Relaxed surfaces of Ba2NiPtO6 (P21/m)

Miller indices refer to the conventional cell with roughly a = 5.2 Å, b = 5.7 Å, c = 9.8 Å, beta = 90.0°. A slab's termination, or an adsorbate's site, needn't be the most stable one. Unless it was free, the lattice is the bulk crystal's, which may come from another functional.

A (111) slab with Ba4Ni4O8 beyond the crystal's formula (16 Ba, 10 Ni, 44 O and 6 Pt atoms, net moment 4.1 μB), relaxed in r2SCAN:
76
Lattice="7.7112 0 0 3.504 10.4734 0 0 0 30.7609" pbc="T T F"
O 6 6.239 8.505
Ni 4.891 4.952 8.688
O 4.117 3.205 8.935
O 3.107 5.6 8.968
O 3.809 10.026 9.317
Ba 8.272 6.137 9.745
Ba 2.386 1.038 9.865
Ni 9.932 9.934 9.896
O 1.172 3.452 10.251
Pt 3.103 4.187 10.384
Ba 4.471 7.612 10.368
O 4.869 0.112 10.515
Ba 6.17 2.551 10.64
O 4.956 4.871 10.663
O 9.411 8.42 10.719
Ni 7.705 9.027 11.184
O 7.022 7.391 11.719
O 6.046 9.682 11.726
O 3.07 2.773 11.848
O 2.125 5.142 11.886
Ni 1.334 3.467 12.142
O 8.216 1.769 12.411
O 7.313 4.154 12.47
O 4.047 7.541 13.089
Pt 5.988 8.307 13.221
Ba 4.546 4.717 13.421
Ba 10.139 9.94 13.395
O 5.436 2.038 13.84
O 7.755 9.009 13.788
Pt 7.32 2.768 13.929
Ba 8.53 6.335 13.896
O 1.483 3.502 14.022
Ba 2.871 1.011 14.052
O 5.911 6.904 14.687
O 4.969 9.248 14.677
Ni 4.19 7.594 14.992
O 3.354 5.929 15.339
O 7.312 1.415 15.409
O 6.435 3.768 15.422
O 10.187 8.282 15.352
Ni 5.598 2.103 15.768
O 4.819 0.449 16.083
O 3.877 2.793 16.074
O 8.305 6.195 16.739
Ba 6.917 8.686 16.709
Pt 2.468 6.929 16.832
Ba 1.258 3.362 16.865
O 4.352 7.659 16.921
O 2.033 0.688 16.973
Ba 5.242 4.98 17.34
Ba 10.865 10.23 17.366
Pt 3.8 1.39 17.54
O 5.741 2.156 17.671
O 2.475 5.543 18.291
O 9.283 7.928 18.35
Ni 8.454 6.23 18.619
O 7.663 4.555 18.875
O 6.718 6.924 18.913
O 3.743 0.015 19.035
O 2.766 2.306 19.041
Ni 2.083 0.67 19.577
O 8.088 1.277 20.042
O 4.833 4.826 20.098
Ba 3.618 7.146 20.121
O 4.919 9.585 20.246
Ba 5.318 2.085 20.393
Pt 6.685 5.51 20.377
O 8.616 6.245 20.51
Ba 7.403 8.659 20.896
Ni 11.071 10.237 20.864
Ba 1.516 3.56 21.016
O 9.483 10.144 21.444
O 6.682 4.097 21.793
O 5.671 6.492 21.826
Ni 4.897 4.745 22.073
O 3.788 3.458 22.256

A (111) slab with Ba4Ni4O6 beyond the crystal's formula (16 Ba, 10 Ni, 42 O and 6 Pt atoms), relaxed in r2SCAN:
74
Lattice="7.7112 0 0 3.504 10.4734 0 0 0 30.7609" pbc="T T F"
O 5.88 6.233 8.474
Ni 4.87 4.869 8.683
O 4.06 3.147 8.969
O 3.057 5.556 8.977
O 7.422 0.524 9.512
Ba 8.166 5.997 9.697
Ba 2.191 1.064 9.887
Ni 9.855 9.774 9.995
O 1.161 3.447 10.304
Pt 3.088 4.164 10.406
Ba 4.426 7.485 10.36
O 9.256 8.264 10.546
Ba 6.209 2.491 10.624
O 4.958 4.854 10.609
Ni 7.715 8.884 11.062
O 6.083 9.672 11.611
O 6.91 7.303 11.678
O 3.074 2.746 11.875
O 2.135 5.137 11.915
Ni 1.339 3.464 12.191
O 8.23 1.768 12.472
O 7.315 4.15 12.506
O 4.039 7.557 13.044
Pt 5.98 8.323 13.154
Ba 4.572 4.705 13.404
Ba 10.157 9.972 13.418
O 7.76 9.019 13.694
O 5.433 2.028 13.878
Ba 8.527 6.351 13.864
Pt 7.317 2.771 13.971
Ba 2.88 1.014 14.069
O 1.481 3.506 14.068
O 5.912 6.937 14.634
O 4.975 9.276 14.631
Ni 4.196 7.611 14.951
O 3.378 5.938 15.3
O 10.186 8.284 15.318
O 7.313 1.413 15.443
O 6.411 3.759 15.461
Ni 5.593 2.086 15.81
O 4.814 0.421 16.13
O 3.876 2.76 16.127
O 8.307 6.191 16.693
Ba 6.908 8.683 16.692
Pt 2.472 6.926 16.79
Ba 1.261 3.346 16.897
O 4.355 7.668 16.883
O 2.028 0.678 17.067
Ba 10.847 10.198 17.343
Ba 5.216 4.992 17.357
Pt 3.808 1.374 17.607
O 5.75 2.14 17.717
O 2.473 5.547 18.255
O 9.269 7.929 18.289
Ni 8.449 6.233 18.57
O 7.653 4.56 18.846
O 6.714 6.951 18.886
O 3.705 0.025 19.15
O 2.878 2.394 19.083
Ni 2.073 0.813 19.699
Ba 3.579 7.206 20.137
O 0.533 1.433 20.215
O 4.83 4.843 20.152
Ba 5.362 2.212 20.401
Pt 6.701 5.533 20.355
O 8.627 6.25 20.457
Ni 11.149 10.396 20.766
Ba 7.597 8.633 20.874
Ba 1.622 3.7 21.064
O 10.077 9.173 21.249
O 6.732 4.141 21.784
O 5.728 6.55 21.792
Ni 4.918 4.828 22.078
O 3.908 3.464 22.287

A (111) slab with Ba4Ni4O6 beyond the crystal's formula (16 Ba, 10 Ni, 42 O and 6 Pt atoms, net moment 8 μB), relaxed in r2SCAN:
74
Lattice="7.7112 0 0 3.504 10.4734 0 0 0 30.7609" pbc="T T F"
O 5.976 6.099 8.329
Ni 4.745 4.878 8.512
O 4.027 3.161 8.921
O 3.01 5.603 8.926
O 7.279 0.665 9.367
Ba 8.136 5.992 9.704
Ni 9.858 9.832 9.835
Ba 2.078 1.133 9.884
O 8.849 3.488 10.291
Ba 4.426 7.47 10.314
Pt 3.07 4.2 10.364
O 9.325 8.331 10.446
O 4.921 4.916 10.596
Ba 6.07 2.55 10.787
Ni 7.775 8.96 11.247
O 5.986 9.709 11.523
O 6.871 7.284 11.587
O 3.083 2.786 11.816
O 2.154 5.17 11.891
Ni 1.352 3.498 12.177
O 8.271 1.791 12.407
O 7.347 4.189 12.5
O 4.09 7.605 12.885
Pt 5.972 8.342 13.069
O 7.878 9.083 13.213
Ba 4.608 4.81 13.403
Ba 10.368 9.979 13.408
O 5.479 2.023 13.505
Ba 3.015 1.06 13.939
Pt 7.308 2.757 13.915
Ba 8.557 6.365 13.902
O 1.495 3.509 14.067
O 5.978 6.992 14.586
O 5.067 9.33 14.604
Ni 4.243 7.652 14.979
O 7.279 1.372 15.377
O 6.356 3.717 15.393
O 3.432 5.98 15.368
O 10.22 8.325 15.384
Ni 5.545 2.045 15.782
O 4.721 0.367 16.157
O 3.81 2.705 16.175
O 8.294 6.188 16.694
Pt 2.48 6.94 16.846
Ba 6.773 8.637 16.822
Ba 1.231 3.332 16.859
O 4.31 7.674 17.256
Ba 5.18 4.887 17.358
Ba 10.635 10.191 17.353
O 1.91 0.614 17.548
Pt 3.817 1.355 17.692
O 5.699 2.092 17.876
O 2.441 5.508 18.261
O 9.228 7.906 18.354
Ni 8.436 6.199 18.584
O 7.634 4.527 18.87
O 6.705 6.911 18.945
O 2.917 2.413 19.174
O 7.306 10.462 19.238
Ni 2.013 0.737 19.514
Ba 3.719 7.147 19.974
O 4.868 4.781 20.165
O 0.464 1.366 20.315
Ba 5.362 2.226 20.446
Pt 6.719 5.497 20.397
O 8.65 6.209 20.47
Ba 7.71 8.564 20.877
Ni 11.146 10.338 20.926
Ba 1.652 3.705 21.057
O 10.22 9.032 21.394
O 6.778 4.094 21.835
O 5.761 6.536 21.84
Ni 5.043 4.819 22.249
O 3.812 3.598 22.432

A (111) slab with Ba4Ni4O4 beyond the crystal's formula (16 Ba, 10 Ni, 40 O and 6 Pt atoms), relaxed in r2SCAN:
72
Lattice="7.7112 0 0 3.504 10.4734 0 0 0 30.7609" pbc="T T F"
Ni 4.569 4.654 8.297
O 2.987 5.575 8.816
O 4.02 2.92 8.852
O 7.213 0.445 9.662
Ba 2.009 0.924 9.998
Ba 7.944 5.78 10.003
O 5.151 4.908 10.096
Ni 9.653 9.661 10.101
O 1.303 3.415 10.237
Pt 3.191 4.135 10.244
Ba 4.052 7.325 10.603
O 9.068 8.098 10.58
Ba 5.998 2.4 10.739
Ni 7.53 8.757 11.103
O 5.931 9.581 11.726
O 3.245 2.746 11.763
O 2.277 5.193 11.773
O 6.717 7.197 11.784
Ni 1.475 3.477 12.096
O 0.639 1.786 12.376
O 7.404 4.184 12.361
O 3.916 7.502 13.152
Pt 5.858 8.254 13.271
Ba 4.437 4.624 13.529
Ba 10.062 9.925 13.499
O 5.534 2.051 13.696
Pt 7.415 2.804 13.839
O 7.655 8.934 13.807
Ba 8.461 6.307 13.922
O 1.585 3.545 13.987
Ba 2.854 0.968 14.064
O 5.809 6.872 14.772
O 4.881 9.241 14.75
Ni 4.094 7.57 15.085
O 7.419 1.452 15.316
O 6.508 3.808 15.321
O 3.28 5.889 15.44
O 10.08 8.245 15.445
Ni 5.694 2.127 15.676
O 4.907 0.456 16.01
O 3.979 2.824 15.988
Ba 6.935 8.729 16.697
Ba 1.327 3.39 16.839
O 8.203 6.152 16.774
Pt 2.374 6.893 16.922
O 2.133 0.763 16.954
O 4.254 7.646 17.065
Ba 5.351 5.073 17.232
Ba 10.941 10.245 17.262
Pt 3.93 1.443 17.49
O 5.872 2.195 17.609
O 2.384 5.513 18.4
O 9.149 7.911 18.385
Ni 8.314 6.22 18.665
O 3.857 0.116 19.035
O 3.071 2.5 18.977
O 7.511 4.504 18.988
O 6.543 6.951 18.997
Ni 2.258 0.94 19.658
Ba 3.79 7.297 20.022
O 0.72 1.599 20.181
Ba 5.736 2.372 20.158
Pt 6.598 5.562 20.517
O 8.485 6.281 20.524
Ni 0.135 0.036 20.66
O 4.637 4.789 20.665
Ba 1.844 3.917 20.758
Ba 7.779 8.773 20.763
O 10.286 9.252 21.099
O 6.801 4.122 21.945
O 5.768 6.777 21.909
Ni 5.219 5.043 22.464

A (111) slab with Ba4Ni4O4 beyond the crystal's formula (16 Ba, 10 Ni, 40 O and 6 Pt atoms), relaxed in r2SCAN:
72
Lattice="7.7112 0 0 3.504 10.4734 0 0 0 30.7609" pbc="T T F"
Ni 4.445 4.548 8.117
O 3.901 2.866 8.737
O 2.932 5.515 8.683
O 7.171 0.56 9.419
Ni 9.725 9.731 9.836
Ba 2.021 1.067 9.943
O 5.187 4.879 9.891
Ba 8.004 5.761 10
O 1.291 3.455 10.14
Pt 3.187 4.125 10.174
O 9.116 8.218 10.365
Ba 4.042 7.203 10.585
Ba 6.026 2.506 10.781
Ni 7.612 8.869 11.253
O 5.845 9.635 11.627
O 3.402 2.731 11.66
O 2.429 5.344 11.653
O 6.675 7.21 11.659
Ni 1.463 3.503 12.128
O 8.204 1.678 12.436
O 7.209 4.226 12.478
O 3.99 7.573 13.172
Pt 5.89 8.304 13.169
O 7.791 9.019 13.215
Ba 4.521 4.662 13.455
Ba 10.264 10.006 13.45
O 5.453 2.017 13.799
Ba 2.858 1.081 13.897
Pt 7.352 2.789 13.9
Ba 8.495 6.229 13.905
O 1.507 3.528 14.147
O 5.903 6.955 14.696
O 5.008 9.308 14.709
Ni 4.18 7.628 15.052
O 7.353 1.405 15.377
O 6.415 3.751 15.404
O 3.373 5.946 15.357
O 10.147 8.292 15.384
Ni 5.608 2.069 15.709
O 4.78 0.389 16.052
O 3.885 2.742 16.065
O 8.282 6.169 16.614
Ba 1.293 3.468 16.856
Pt 2.437 6.908 16.861
Ba 6.93 8.616 16.864
O 4.335 7.68 16.962
Ba 5.268 5.035 17.306
Ba 10.739 10.164 17.31
O 1.997 0.678 17.546
Pt 3.898 1.393 17.591
O 5.798 2.124 17.588
O 2.579 5.471 18.283
O 9.296 8.019 18.324
Ni 8.325 6.194 18.633
O 3.943 0.062 19.134
O 3.113 2.487 19.102
O 7.359 4.353 19.108
O 6.386 6.966 19.101
Ni 2.176 0.828 19.507
Ba 3.763 7.191 19.98
Ba 5.746 2.494 20.176
O 0.672 1.479 20.395
Pt 6.601 5.571 20.587
O 8.497 6.242 20.621
Ba 1.784 3.936 20.761
Ba 7.768 8.63 20.818
O 4.601 4.817 20.87
Ni 3.567 10.439 20.925
O 10.329 9.137 21.342
O 5.887 6.831 22.024
O 6.856 4.182 22.078
Ni 5.344 5.149 22.644

A (111) slab with Ni2O8 beyond the crystal's formula (12 Ba, 8 Ni, 44 O and 6 Pt atoms), relaxed in r2SCAN:
70
Lattice="7.7112 0 0 3.504 10.4734 0 0 0 27.7984" pbc="T T F"
O 1.216 1.136 7.662
O 5.236 10.284 7.672
Ni 3.498 10.381 8.25
O 6.659 4.861 8.405
O 6.123 6.195 8.42
O 6.062 0.625 8.589
O 10.499 8.735 8.609
Ni 4.906 4.92 8.91
O 4.203 3.26 9.238
O 3.247 5.629 9.246
Ba 2.87 0.995 9.846
Ba 8.451 6.338 9.917
O 7.631 8.981 9.947
O 0.222 0.012 10.032
Pt 9.481 9.712 10.034
Ba 6.588 2.492 10.558
O 1.339 3.497 10.575
Ba 4.506 7.795 10.553
Pt 3.202 4.226 10.707
O 5.103 4.984 10.715
O 5.026 0.248 11.522
O 9.469 8.337 11.537
Ni 7.715 9.02 11.804
O 6.916 7.335 12.039
O 5.968 9.67 12.056
O 3.144 2.849 12.171
O 2.219 5.189 12.177
Ni 1.407 3.515 12.461
O 8.29 1.838 12.756
O 7.365 4.178 12.765
O 4.069 7.541 13.446
Pt 5.936 8.288 13.551
Ba 4.665 4.726 13.72
O 7.803 9.044 13.684
Ba 10.298 10.041 13.682
Ba 2.998 1.062 14.116
O 5.493 2.059 14.115
Ba 8.632 6.378 14.079
Pt 7.36 2.815 14.247
O 1.516 3.562 14.353
O 5.931 6.925 15.033
O 5.006 9.265 15.043
Ni 4.178 7.588 15.338
O 3.366 5.914 15.621
O 10.153 8.254 15.627
O 7.328 1.434 15.742
O 6.381 3.768 15.76
Ni 5.581 2.084 15.994
O 4.766 0.382 16.276
O 3.827 2.766 16.261
O 8.193 6.12 17.083
Pt 2.383 6.877 17.092
Ba 8.79 3.309 17.245
O 4.246 7.607 17.224
Ba 6.709 8.611 17.241
O 1.859 0.618 17.767
Pt 3.815 1.391 17.764
O 5.666 2.122 17.851
Ba 4.846 4.765 17.882
Ba 10.427 10.108 17.952
O 2.338 5.474 18.552
O 9.094 7.843 18.561
Ni 8.39 6.184 18.889
O 3.73 0.005 19.209
O 2.798 2.368 19.189
O 7.174 4.908 19.378
O 6.638 6.242 19.393
Ni 2.087 0.722 19.548
O 0.349 0.819 20.126
O 4.369 9.967 20.136

A (111) slab with Ni4O14 beyond the crystal's formula (24 Ba, 16 Ni, 86 O and 12 Pt atoms), relaxed in r2SCAN:
138
Lattice="11.044 0 0 -4.8932 14.6255 0 0 0 27.7984" pbc="T T F"
O -0.987 6.521 7.647
O 8.963 5.618 7.654
O -4.007 13.371 7.734
Ni 8.506 7.293 8.242
Ni 6.064 14.61 8.193
O 4.276 2.541 8.403
O 5.369 3.476 8.416
O 1.828 9.871 8.429
O 2.925 10.801 8.447
O 9.166 0.207 8.532
O 0.001 1.795 8.52
O 6.722 7.451 8.601
O -2.375 9.075 8.583
Ni 3.772 4.224 8.905
Ni 1.327 11.555 8.926
O 1.969 4.368 9.239
O 3.918 6.028 9.249
O -0.476 11.704 9.255
O 1.474 13.36 9.267
Ba -0.591 4.914 9.84
Ba 6.232 1.324 9.914
O 8.506 2.913 9.935
Ba 3.791 8.623 9.915
O 6.049 10.248 9.942
Ba -3.035 12.253 9.911
Pt 9.795 1.385 10.014
O -2.365 7.108 10.023
Pt 7.329 8.722 10.027
O -4.815 14.437 10.011
Ba 6.36 5.504 10.54
Ba 2.01 1.892 10.58
O 1.289 7.16 10.574
Ba -0.425 9.19 10.551
Ba 3.902 12.834 10.572
O -1.164 14.49 10.59
O 3.892 4.064 10.745
Pt 2.575 5.621 10.704
Pt 0.127 12.953 10.723
O 1.441 11.398 10.768
O 8.496 0.953 11.513
O -0.596 2.597 11.503
O 6.022 8.294 11.525
O -3.061 9.937 11.518
Ni 8.573 2.838 11.787
Ni 6.11 10.173 11.8
O 6.725 3.062 12.024
O 8.632 4.699 12.038
O 4.261 10.399 12.036
O 6.173 12.034 12.06
O 1.245 5.237 12.168
O 3.175 6.859 12.178
O -1.199 12.568 12.189
O 0.724 14.19 12.196
Ni 1.33 7.096 12.458
Ni -1.122 14.424 12.478
O 1.918 0.047 12.773
O 3.837 1.67 12.783
O -0.524 7.352 12.752
O 1.403 8.967 12.765
O 6.007 5.829 13.426
O 3.555 13.159 13.445
Pt 7.311 4.297 13.533
Pt 4.854 11.623 13.553
Ba 10.344 0.719 13.681
O 8.621 2.767 13.669
Ba 3.523 4.386 13.692
Ba 7.896 8.04 13.663
O 6.161 10.091 13.68
Ba 1.076 11.7 13.709
Ba 6.332 1.153 14.107
O 1.234 2.772 14.129
Ba -0.49 4.82 14.118
Ba 3.886 8.465 14.09
O -1.2 10.074 14.118
Ba -2.934 12.125 14.136
Pt 0.108 8.541 14.246
Pt 2.544 1.242 14.266
O 1.407 7.006 14.353
O -1.046 14.335 14.372
O 6.018 3.869 15.016
O 7.937 5.492 15.026
O 3.559 11.198 15.033
O 5.486 12.812 15.047
Ni 6.083 5.74 15.32
Ni 3.632 13.069 15.341
O 8.61 0.302 15.63
O 4.237 5.974 15.602
O 6.161 7.597 15.609
O 1.787 13.306 15.62
O -1.211 8.131 15.739
O 1.223 0.84 15.76
O 3.13 2.477 15.775
O 0.701 9.765 15.763
Ni 1.282 2.701 16.011
Ni -1.148 9.992 15.998
O -0.593 2.942 16.295
O 1.359 4.586 16.285
O -3.021 10.228 16.281
O -1.06 11.87 16.273
O 3.521 8.766 17.03
O 5.963 1.476 17.053
Pt 4.834 7.212 17.076
Pt 2.387 14.544 17.094
Ba 7.845 3.647 17.218
O 6.126 5.674 17.208
Ba 1.06 7.331 17.226
Ba 5.387 10.974 17.248
O 3.672 13.005 17.225
Ba 3.495 0.035 17.258
Pt 0.06 4.154 17.785
O -1.267 5.727 17.787
Pt -2.367 11.442 17.771
O -3.717 13.056 17.775
O 1.349 2.626 17.863
Ba 3.623 4.215 17.884
Ba 7.996 7.911 17.887
O -1.088 9.917 17.856
Ba 1.171 11.542 17.884
Ba 10.446 0.625 17.958
O 3.488 6.805 18.531
O 5.438 8.461 18.544
O 1.044 14.137 18.55
O 7.886 1.171 18.559
Ni 6.083 1.315 18.894
Ni 3.635 8.61 18.873
O -3.707 11.089 19.216
O -1.761 12.713 19.198
O -1.19 3.744 19.278
O 0.689 5.332 19.267
O 4.486 2.063 19.382
O 5.579 2.998 19.396
O 2.037 9.364 19.351
O 3.134 10.294 19.369
Ni -1.102 5.555 19.605
Ni -3.545 12.872 19.557
O -2.075 6.793 20.065
O -4.002 14.546 20.144
O 5.949 13.644 20.151

A (111) slab with Ni4O12 beyond the crystal's formula (24 Ba, 16 Ni, 84 O and 12 Pt atoms), relaxed in r2SCAN:
136
Lattice="11.044 0 0 -4.8932 14.6255 0 0 0 27.7984" pbc="T T F"
O 6.496 12.947 7.693
O -3.45 13.862 7.665
Ni 8.393 7.451 8.087
Ni 10.941 0.008 8.259
O 6.665 7.422 8.428
O -2.334 9.149 8.429
O 1.809 9.837 8.371
O 2.916 10.757 8.377
O 4.261 2.582 8.463
O 5.355 3.518 8.485
O 9.153 0.181 8.616
O 0.07 1.797 8.586
Ni 3.748 4.272 8.94
Ni 1.329 11.529 8.871
O -0.479 11.684 9.225
O 1.481 13.34 9.234
O 1.932 4.43 9.281
O 3.886 6.086 9.3
O -2.296 7.018 9.77
Ba -3.026 12.29 9.846
Ba 6.247 1.309 9.9
O 8.496 2.986 9.948
Pt 7.347 8.689 9.918
O 6.074 10.204 9.894
Pt 9.773 1.451 10.037
Ba 3.708 8.659 9.954
O -4.827 14.462 10.043
Ba -0.565 4.946 10.097
Ba 2.054 1.89 10.523
Ba 3.896 12.831 10.513
Ba 6.289 5.511 10.603
O 1.244 7.202 10.619
Ba -0.428 9.263 10.61
O -1.143 14.47 10.558
Pt 0.146 12.925 10.687
Pt 2.552 5.663 10.754
O 1.457 11.372 10.767
O 3.854 4.126 10.851
O 6.082 8.234 11.418
O -3.025 9.863 11.413
O 8.456 1.025 11.533
O -0.617 2.669 11.539
Ni 6.152 10.12 11.744
Ni 8.545 2.896 11.811
O 6.7 3.119 12.045
O 4.31 10.352 12
O 6.218 11.975 12.004
O 8.615 4.764 12.082
O 1.212 5.272 12.22
O 3.14 6.899 12.234
O -1.189 12.532 12.152
O 0.746 14.164 12.166
Ni -1.101 14.395 12.44
Ni 1.292 7.13 12.51
O 1.933 0.024 12.726
O 3.861 1.637 12.757
O -0.562 7.378 12.799
O 1.361 8.997 12.813
O 3.601 13.121 13.392
O 5.99 5.87 13.461
Pt 4.9 11.586 13.502
Ba 10.35 0.732 13.601
Pt 7.291 4.334 13.571
O 6.207 10.047 13.627
Ba 1.102 11.698 13.644
O 8.6 2.8 13.688
Ba 3.52 4.377 13.713
Ba 7.888 8.006 13.677
Ba 6.335 1.162 14.085
O 1.255 2.739 14.11
Ba -2.927 12.159 14.121
Pt 2.563 1.205 14.228
Ba -0.495 4.807 14.198
Ba 3.859 8.466 14.154
O -1.245 10.117 14.171
Pt 0.062 8.579 14.296
O -1.028 14.295 14.337
O 1.361 7.044 14.406
O 5.994 3.902 15.042
O 3.601 11.167 14.985
O 5.524 12.787 15
O 7.922 5.515 15.073
Ni 3.669 13.035 15.288
Ni 6.063 5.77 15.359
O 8.643 0.267 15.579
O 4.216 6 15.633
O 6.15 7.633 15.647
O 1.822 13.266 15.564
O 1.24 0.775 15.716
O 3.155 2.421 15.754
O -1.257 8.189 15.794
O 0.652 9.813 15.798
Ni 1.31 2.643 15.987
Ni -1.19 10.044 16.055
O -0.572 2.87 16.26
O 1.399 4.514 16.266
O -3.057 10.301 16.386
O -1.12 11.931 16.38
O 6.001 1.413 16.947
O 3.505 8.792 17.031
Pt 2.41 14.502 17.044
Pt 4.816 7.24 17.112
Ba 3.566 0.029 17.195
O 6.105 5.695 17.24
Ba 5.39 10.901 17.188
O 3.718 12.962 17.18
Ba 7.801 3.649 17.276
Ba 1.066 7.334 17.285
Ba 10.42 0.593 17.701
Pt 0.081 4.088 17.762
O -1.255 5.703 17.755
Ba 1.253 11.506 17.844
O 1.359 2.553 17.851
Ba 3.608 4.23 17.899
O -1.112 9.96 17.905
Pt -2.385 11.476 17.88
Ba 7.988 7.875 17.953
O -3.786 13.147 18.029
O 7.923 1.109 18.517
O 1.076 14.079 18.499
O 3.48 6.824 18.564
O 5.44 8.48 18.573
Ni 6.107 1.267 18.858
Ni 3.633 8.636 18.928
O 9.785 3.742 19.213
O 0.702 5.358 19.183
O 4.5 2.021 19.313
O 5.594 2.957 19.335
O 2.046 9.407 19.421
O 3.153 10.327 19.427
O 7.296 11.015 19.369
O -1.703 12.742 19.371
Ni -1.086 5.531 19.54
Ni -3.431 12.714 19.712
O 8.412 6.303 20.133
O -1.534 7.217 20.106

A (111) slab with Ni4O12 beyond the crystal's formula (24 Ba, 16 Ni, 84 O and 12 Pt atoms, net moment 10.9 μB), relaxed in r2SCAN:
136
Lattice="11.044 0 0 -4.8932 14.6255 0 0 0 27.7984" pbc="T T F"
O 6.445 12.998 7.544
O -3.535 13.857 7.5
Ni 8.29 7.534 8.012
Ni 10.874 0.048 8.128
O 4.233 2.583 8.381
O 5.31 3.519 8.404
O 1.809 9.889 8.359
O 2.894 10.816 8.377
O 0.001 1.832 8.544
O 6.494 7.603 8.529
O -2.477 9.309 8.495
O 9.093 0.232 8.587
Ni 3.708 4.272 8.878
Ni 1.301 11.583 8.857
O -0.509 11.752 9.241
O 1.895 4.444 9.266
O 3.851 6.086 9.263
O 1.448 13.397 9.252
O -2.379 7.116 9.849
Ba 6.205 1.361 9.899
O 8.486 3.003 9.916
Ba 3.781 8.658 9.863
Pt 7.333 8.738 9.939
O 6.053 10.278 9.928
Ba -3.085 12.361 9.942
Pt 9.776 1.441 9.997
Ba -0.648 5.081 10.119
O 6.168 14.495 10.16
Ba 2.01 1.949 10.58
Ba 6.25 5.553 10.587
O 1.231 7.218 10.589
Ba -0.435 9.31 10.612
Ba 3.859 12.847 10.557
O -1.18 14.521 10.568
Pt 2.536 5.661 10.716
Pt 0.124 12.966 10.692
O 3.83 4.143 10.918
O 1.412 11.443 10.898
O 6.075 8.264 11.441
O -3.021 9.908 11.442
O 8.48 1.015 11.48
O -0.61 2.654 11.485
Ni 8.555 2.889 11.774
Ni 6.143 10.151 11.769
O 6.714 3.106 12.019
O 4.303 10.377 12.018
O 6.213 11.998 12.045
O 8.618 4.746 12.067
O 1.201 5.267 12.191
O 3.14 6.888 12.188
O -1.213 12.564 12.151
O 0.724 14.192 12.171
Ni 1.297 7.124 12.477
Ni -1.119 14.42 12.452
O 1.923 0.045 12.754
O 3.845 1.655 12.779
O -0.557 7.371 12.771
O 1.37 8.984 12.797
O 6 5.856 13.449
O 3.593 13.142 13.422
Pt 7.299 4.318 13.545
Pt 4.889 11.601 13.528
Ba 10.35 0.708 13.575
Ba 7.887 8.014 13.64
O 8.614 2.786 13.658
Ba 3.531 4.374 13.669
O 6.195 10.062 13.655
Ba 1.107 11.696 13.655
Ba 6.323 1.165 14.129
O 1.241 2.753 14.14
Ba 3.855 8.469 14.143
O -1.233 10.103 14.144
Ba -0.495 4.831 14.224
Ba -2.926 12.151 14.158
Pt 2.556 1.221 14.253
Pt 0.072 8.563 14.27
O -1.039 14.309 14.349
O 1.368 7.023 14.377
O 6.01 3.884 15.02
O 7.932 5.495 15.044
O 3.592 11.18 15.002
O 5.519 12.793 15.028
Ni 6.081 5.744 15.347
Ni 3.665 13.04 15.321
O 8.654 0.272 15.607
O 4.237 5.973 15.628
O 6.174 7.601 15.647
O 1.821 13.276 15.61
O 1.237 0.793 15.732
O 3.141 2.433 15.779
O -1.252 8.166 15.754
O 0.658 9.788 15.78
Ni 1.3 2.65 16.024
Ni -1.182 10.013 16.029
O -0.579 2.885 16.314
O 1.375 4.524 16.318
O -3.061 10.256 16.356
O -1.114 11.901 16.357
O 6.025 1.397 16.88
O 3.549 8.721 16.9
Pt 4.837 7.199 17.107
Pt 2.425 14.504 17.083
Ba 7.845 3.59 17.218
O 6.141 5.644 17.231
Ba 1.103 7.318 17.241
Ba 5.397 10.855 17.187
O 3.731 12.947 17.209
Ba -1.288 14.611 17.212
O -1.206 5.669 17.638
Ba 10.503 0.458 17.679
Pt 0.079 4.098 17.802
O 1.369 2.536 17.883
Ba 3.65 4.178 17.899
Ba 8.047 7.803 17.856
O -1.091 9.887 17.87
Pt -2.371 11.427 17.859
Ba 1.181 11.507 17.935
O -3.703 13.049 17.949
O 7.96 1.095 18.533
O 3.514 6.768 18.547
O 1.111 14.079 18.535
O 5.47 8.412 18.558
Ni 6.147 1.267 18.921
Ni 3.661 8.582 18.942
O 0.762 5.307 19.212
O -1.19 3.707 19.254
O -3.606 10.855 19.303
O -1.532 12.561 19.27
O 4.545 2.02 19.395
O 5.622 2.956 19.418
O 2.067 9.348 19.422
O 3.153 10.275 19.439
Ni -1.019 5.491 19.671
Ni -3.328 12.631 19.787
O 8.497 6.308 20.298
O -1.483 7.167 20.255

A (111) slab (12 Ba, 6 Ni, 36 O and 6 Pt atoms, net moment 4 μB), relaxed in r2SCAN:
60
Lattice="7.7112 0 0 3.504 10.4734 0 0 0 26.5927" pbc="T T F"
O 1.329 2.275 8.214
O 9.492 7.693 8.186
Ni 8.352 6.438 8.354
O 7.531 4.735 8.568
O 6.586 7.129 8.679
O 3.661 0.964 9.09
O 7.673 0.056 9.312
Ba 6.306 2.456 9.272
Ba 4.105 7.774 9.331
Pt 1.832 0.876 9.353
O 4.667 4.933 9.936
Ba 8.028 9.074 10.046
Ba 2.141 4.062 10.08
Pt 6.572 5.67 10.062
O 8.449 6.324 10.31
O 5.358 9.84 10.809
O 0.823 1.68 10.862
Ni 3.582 10.466 11.158
O 10.492 8.798 11.418
O 6.043 0.65 11.453
O 6.545 4.212 11.477
O 5.623 6.576 11.597
Ni 4.816 4.905 11.833
O 3.983 3.22 12.125
O 3.091 5.582 12.211
O 7.635 9.002 12.864
Pt 9.518 9.734 12.939
Ba 2.665 0.927 13.054
Ba 8.149 6.151 13.056
O 3.685 10.472 13.054
Ba 6.432 2.515 13.539
O 1.205 3.444 13.539
Ba 4.453 7.764 13.537
Pt 3.083 4.181 13.654
O 4.966 4.913 13.729
O 9.51 8.334 14.382
O 5.114 0.222 14.468
Ni 7.785 9.011 14.76
O 6.979 7.34 14.996
O 3.054 2.792 15.14
O 6.057 9.704 15.116
O 2.109 5.118 15.174
Ni 1.308 3.45 15.435
O 8.274 1.763 15.73
O 7.243 4.076 15.783
O 4.152 7.592 16.283
Ba 4.573 4.842 16.547
Pt 6.029 8.245 16.53
Ba 10.46 9.853 16.512
O 7.934 8.982 16.657
Pt 7.265 2.566 17.24
Ba 2.791 0.986 17.321
O 1.424 3.386 17.281
Ba 8.496 6.141 17.262
O 5.437 2.478 17.502
O 6.015 6.786 17.913
O 5.07 9.181 18.025
Ni 4.249 7.477 18.239
O 7.768 1.167 18.378
O 3.109 6.223 18.407
